Relaxed structures: Fm-3m LiCl(100) on P-1 In4Sn3O12(001)

9 cells of LiCl(100) on 3 of In4Sn3O12(001), with [013] along [110]; the film is strained by +1.6% and −3.0% in the plane and +0.7% along its normal. The learned potential PET-MAD placed the film on the substrate, for up to three pairs of terminations. DFT then relaxed up to 6 Å on each side of the interface, with the rest of the substrate held and the rest of the film rigid, and the same atoms of each slab alone.

The interface (Cl72In48Li72O144Sn36), relaxed in r2SCAN+rVV10:
372
Lattice="5.1666 6.1835 0 -13.3661 6.1835 0 0 0 60.48" pbc="T T F"
O -9.258 6.325 7.94
O -3.081 6.325 7.94
O 3.097 6.325 7.94
Sn -1.984 1.909 8.685
O -3.868 2.599 8.714
Sn -9.173 8.092 8.685
Sn -2.995 8.092 8.685
O -11.057 8.782 8.714
O -4.879 8.782 8.714
O -7.559 3.777 8.835
O -1.381 3.777 8.835
O -8.569 9.961 8.835
In -9.957 4.721 9.117
In -3.779 4.721 9.117
In 2.399 4.721 9.117
O -11.799 5.727 9.495
O -5.621 5.727 9.495
O 0.556 5.727 9.495
O -0.847 1.602 10.32
In -12.066 7.658 10.28
In -5.889 7.658 10.28
In 0.289 7.658 10.28
O -8.036 7.786 10.32
O -1.858 7.786 10.32
Sn -6.777 4.452 10.677
Sn -0.599 4.452 10.677
Sn -7.788 10.636 10.677
O -8.795 5.099 10.845
O -2.618 5.099 10.845
O 3.56 5.099 10.845
O -4.983 3.542 10.94
O 1.194 3.542 10.94
O -5.994 9.726 10.94
O -3.283 1.539 11.797
O -10.472 7.723 11.797
O -4.294 7.723 11.797
O -12.842 6.222 11.906
O -6.665 6.222 11.906
O -0.487 6.222 11.906
Sn -8.667 6.831 12.032
Sn -2.489 6.831 12.032
Sn 3.688 6.831 12.032
O -7.442 3.483 12.431
O -1.264 3.483 12.431
O -8.452 9.666 12.431
In -3.429 3.615 12.486
In 2.749 3.615 12.486
In -4.44 9.799 12.486
O -9.839 5.556 13.28
O -3.661 5.556 13.28
O 2.516 5.556 13.28
In -11.687 6.755 13.585
In -5.51 6.755 13.585
In 0.668 6.755 13.585
O -0.872 1.214 13.92
O -4.77 2.712 13.85
O 1.407 2.712 13.85
O -8.061 7.397 13.92
O -1.883 7.397 13.92
O -5.781 8.895 13.85
Sn -6.68 3.192 14.36
Sn -0.502 3.192 14.36
Sn -7.691 9.376 14.36
O -6.454 5.202 14.738
O -0.277 5.202 14.738
O -7.465 11.385 14.738
O -2.438 3.563 14.984
O -9.626 9.746 14.984
O -3.449 9.746 14.984
In -8.811 5.768 15.173
In -2.633 5.768 15.173
In 3.545 5.768 15.173
O -10.654 7.008 15.493
O -4.476 7.008 15.493
O 1.702 7.008 15.493
O -5.862 2.927 16.245
O 0.315 2.927 16.245
O -6.873 9.111 16.245
Sn -3.774 2.673 16.299
Sn -10.963 8.856 16.299
Sn -4.785 8.856 16.299
In -11.936 5.586 16.781
In -5.759 5.586 16.781
In 0.419 5.586 16.781
O -10.047 4.69 16.958
O -3.869 4.69 16.958
O 2.308 4.69 16.958
O -7.839 6.209 16.962
O -1.661 6.209 16.962
O 4.517 6.209 16.962
O -2.318 2.848 17.859
O -11.715 7.512 17.855
O -5.538 7.512 17.855
O 0.64 7.512 17.855
O -9.507 9.031 17.859
O -3.329 9.031 17.859
In -0.429 1.951 18.036
In -7.617 8.135 18.036
In -1.44 8.135 18.036
Sn -8.591 4.865 18.519
Sn -2.413 4.865 18.519
Sn 3.765 4.865 18.519
O -6.503 4.611 18.572
O -0.325 4.611 18.572
O -7.514 10.794 18.572
O -8.9 6.713 19.325
O -2.722 6.713 19.325
O 3.455 6.713 19.325
In -3.554 1.77 19.644
In -10.743 7.953 19.644
In -4.565 7.953 19.644
O -3.75 3.975 19.833
O 2.428 3.975 19.833
O -4.761 10.158 19.833
O 0.267 2.336 20.079
O -6.922 8.519 20.079
O -0.744 8.519 20.079
Sn -5.685 4.346 20.458
Sn 0.493 4.346 20.458
Sn -6.696 10.529 20.458
O -11.493 6.324 20.898
O -5.316 6.324 20.898
O 0.862 6.324 20.898
O -7.595 4.826 20.967
O -1.417 4.826 20.967
O -8.606 11.009 20.967
In -0.678 0.782 21.232
In -7.866 6.966 21.232
In -1.689 6.966 21.232
O -2.539 1.979 21.544
O -9.727 8.162 21.544
O -3.55 8.162 21.544
In -2.762 3.92 22.314
In -9.95 10.104 22.314
In -3.773 10.104 22.314
O -4.935 4.09 22.378
O 1.243 4.09 22.378
O -5.946 10.274 22.378
Sn -10.882 6.848 22.824
Sn -4.705 6.848 22.824
Sn 1.473 6.848 22.824
O 0.477 1.328 22.926
O -6.712 7.511 22.926
O -0.534 7.511 22.926
O -9.05 6 22.972
O -2.873 6 22.972
O 3.305 6 22.972
O -7.41 3.953 23.924
O -1.232 3.953 23.924
O -8.421 10.136 23.924
O -3.57 2.441 23.97
O -10.759 8.625 23.97
O -4.581 8.625 23.97
Sn -5.578 3.104 24.072
Sn 0.6 3.104 24.072
Sn -6.589 9.287 24.072
O -11.525 5.862 24.517
O -5.347 5.862 24.517
O 0.83 5.862 24.517
In -7.521 6.032 24.581
In -1.343 6.032 24.581
In 4.834 6.032 24.581
O -0.555 1.79 25.351
O -7.743 7.973 25.351
O -1.566 7.973 25.351
In -2.416 2.986 25.663
In -9.604 9.17 25.663
In -3.427 9.17 25.663
O -8.865 5.126 25.928
O -2.688 5.126 25.928
O 3.49 5.126 25.928
O -4.967 3.628 25.998
O 1.211 3.628 25.998
O -5.978 9.812 25.998
Sn -10.788 5.63 26.418
Sn -4.611 5.613 26.442
Sn 1.588 5.628 26.412
O -10.546 7.615 26.845
O -0.355 6.017 26.93
O -4.3 7.577 26.85
O 1.824 7.603 26.866
O -12.745 6.019 26.992
O -6.552 6.018 26.988
In -6.772 8.213 27.246
In -0.537 8.219 27.247
In 0.43 2.027 27.256
O -1.473 3.202 27.636
O -8.637 9.401 27.601
O -2.442 9.422 27.599
Sn -1.697 5.145 28.141
Sn -8.94 11.289 28.234
Sn -7.915 5.118 28.258
O -3.714 5.171 28.285
O 2.389 5.188 28.25
O -9.96 5.292 28.253
In -3.673 8.016 28.949
O -4.75 2.506 29.032
O -7.996 7.122 29.026
O -1.758 7.126 28.953
In -9.929 7.944 28.988
O -5.731 8.655 28.975
O -0.862 0.89 29.085
In -2.731 1.811 29.06
O 1.375 2.395 29.056
O -0.433 4.952 29.689
O -6.466 5.188 29.687
O -7.559 11.287 29.706
In 1.568 4.417 30.052
In -4.525 4.499 30.139
O -3.584 9.977 30.081
In -5.593 10.646 30.054
O -9.833 9.823 30.161
O -2.739 3.482 30.549
O 1.494 6.625 30.541
O -4.472 6.753 30.531
Sn -6.433 7.31 30.461
Sn -0.367 7.409 30.543
Sn 0.669 1.04 30.558
O -10.74 6.66 30.59
O -5.732 3.083 31.426
O -6.693 9.176 31.369
O 0.474 2.936 31.506
In -7.387 4.347 31.547
In -1.196 4.306 31.592
In -8.409 10.348 31.569
O -1.39 6.378 31.892
O 5.069 6.172 32.073
O -7.146 6.341 32.051
Li 1.026 2.811 33.314
Li -2.336 7.13 33.292
Cl 3.113 4.005 33.444
Cl -3.502 9.369 33.389
Li -6.557 7.232 33.6
Li 4.714 6.228 33.882
Cl -0.649 4.42 34.128
Cl -4.628 5.511 34.291
Cl -2.278 1.396 34.388
Cl -7.126 9.554 34.452
Li 0.886 6.344 34.597
Cl -11.655 7.089 34.567
Cl -0.51 8.243 34.636
Li -3.633 3.333 34.675
Li -10.448 4.963 34.671
Li -9.389 8.299 34.748
Li -6.736 4.257 34.828
Cl -8.301 6.178 34.816
Li -1.867 1.439 36.885
Cl 4.552 5.533 37.042
Li -4.618 5.619 37.018
Li -7.366 9.673 36.999
Cl -3.327 3.478 37.078
Cl -10.406 4.817 37.131
Cl 1.005 6.15 37.05
Li -11.866 6.938 37.072
Cl -2.525 6.88 37.149
Li -0.427 8.201 37.128
Cl -9.596 8.364 37.142
Cl 0.223 2.812 37.187
Cl -6.883 4.126 37.18
Li -1.159 4.805 37.249
Li -8.17 6.275 37.208
Cl -6.014 7.588 37.19
Li 2.403 4.177 37.327
Li -3.927 8.886 37.333
Cl -1.957 1.408 39.705
Li 0.22 2.782 39.705
Li -3.324 3.469 39.705
Li -6.868 4.156 39.705
Cl 2.398 4.156 39.705
Li -10.413 4.843 39.705
Cl -1.146 4.843 39.705
Cl -4.691 5.53 39.705
Li 4.576 5.53 39.705
Cl -8.235 6.218 39.705
Li 1.032 6.218 39.705
Cl -11.779 6.904 39.705
Li -2.513 6.904 39.705
Li -6.057 7.592 39.705
Li -9.601 8.279 39.705
Cl -0.335 8.279 39.705
Cl -3.879 8.966 39.705
Cl -7.424 9.653 39.705
Li -1.957 1.408 42.264
Cl 0.22 2.782 42.264
Cl -3.324 3.469 42.264
Cl -6.868 4.156 42.264
Li 2.398 4.156 42.264
Cl -10.413 4.843 42.264
Li -1.146 4.843 42.264
Li -4.691 5.53 42.264
Cl 4.576 5.53 42.264
Li -8.235 6.218 42.264
Cl 1.032 6.218 42.264
Li -11.779 6.904 42.264
Cl -2.513 6.904 42.264
Cl -6.057 7.592 42.264
Cl -9.601 8.279 42.264
Li -0.335 8.279 42.264
Li -3.879 8.966 42.264
Li -7.424 9.653 42.264
Cl -1.957 1.408 44.825
Li 0.22 2.782 44.825
Li -3.324 3.469 44.825
Li -6.868 4.156 44.825
Cl 2.398 4.156 44.825
Li -10.413 4.843 44.825
Cl -1.146 4.843 44.825
Cl -4.691 5.53 44.825
Li 4.576 5.53 44.825
Cl -8.235 6.218 44.825
Li 1.032 6.218 44.825
Cl -11.779 6.904 44.825
Li -2.513 6.904 44.825
Li -6.057 7.592 44.825
Li -9.601 8.279 44.825
Cl -0.335 8.279 44.825
Cl -3.879 8.966 44.825
Cl -7.424 9.653 44.825
Li -1.957 1.408 47.385
Cl 0.22 2.782 47.385
Cl -3.324 3.469 47.385
Cl -6.868 4.156 47.385
Li 2.398 4.156 47.385
Cl -10.413 4.843 47.385
Li -1.146 4.843 47.385
Li -4.691 5.53 47.385
Cl 4.576 5.53 47.385
Li -8.235 6.218 47.385
Cl 1.032 6.218 47.385
Li -11.779 6.904 47.385
Cl -2.513 6.904 47.385
Cl -6.057 7.592 47.385
Cl -9.601 8.279 47.385
Li -0.335 8.279 47.385
Li -3.879 8.966 47.385
Li -7.424 9.653 47.385
Cl -1.959 1.407 49.916
Cl 2.397 4.155 49.916
Cl -1.147 4.842 49.916
Cl -4.692 5.529 49.916
Cl -8.236 6.216 49.916
Cl -11.78 6.903 49.916
Cl -0.336 8.277 49.916
Cl -3.881 8.964 49.916
Cl -7.425 9.651 49.916
Li 0.232 2.791 49.983
Li -3.313 3.478 49.983
Li -6.857 4.165 49.983
Li -10.401 4.852 49.983
Li 4.587 5.539 49.983
Li 1.043 6.226 49.983
Li -2.501 6.913 49.983
Li -6.046 7.601 49.983
Li -9.59 8.287 49.983
Li -1.954 1.412 52.353
Li 2.402 4.161 52.353
Li -1.143 4.848 52.353
Li -4.687 5.535 52.353
Li -8.231 6.222 52.353
Li -11.776 6.909 52.353
Li -0.331 8.283 52.353
Li -3.876 8.97 52.353
Li -7.42 9.657 52.353
Cl 0.222 2.782 52.534
Cl -3.322 3.469 52.534
Cl -6.866 4.156 52.534
Cl -10.411 4.843 52.534
Cl 4.578 5.53 52.534
Cl 1.034 6.217 52.534
Cl -2.511 6.904 52.534
Cl -6.055 7.591 52.534
Cl -9.599 8.278 52.534
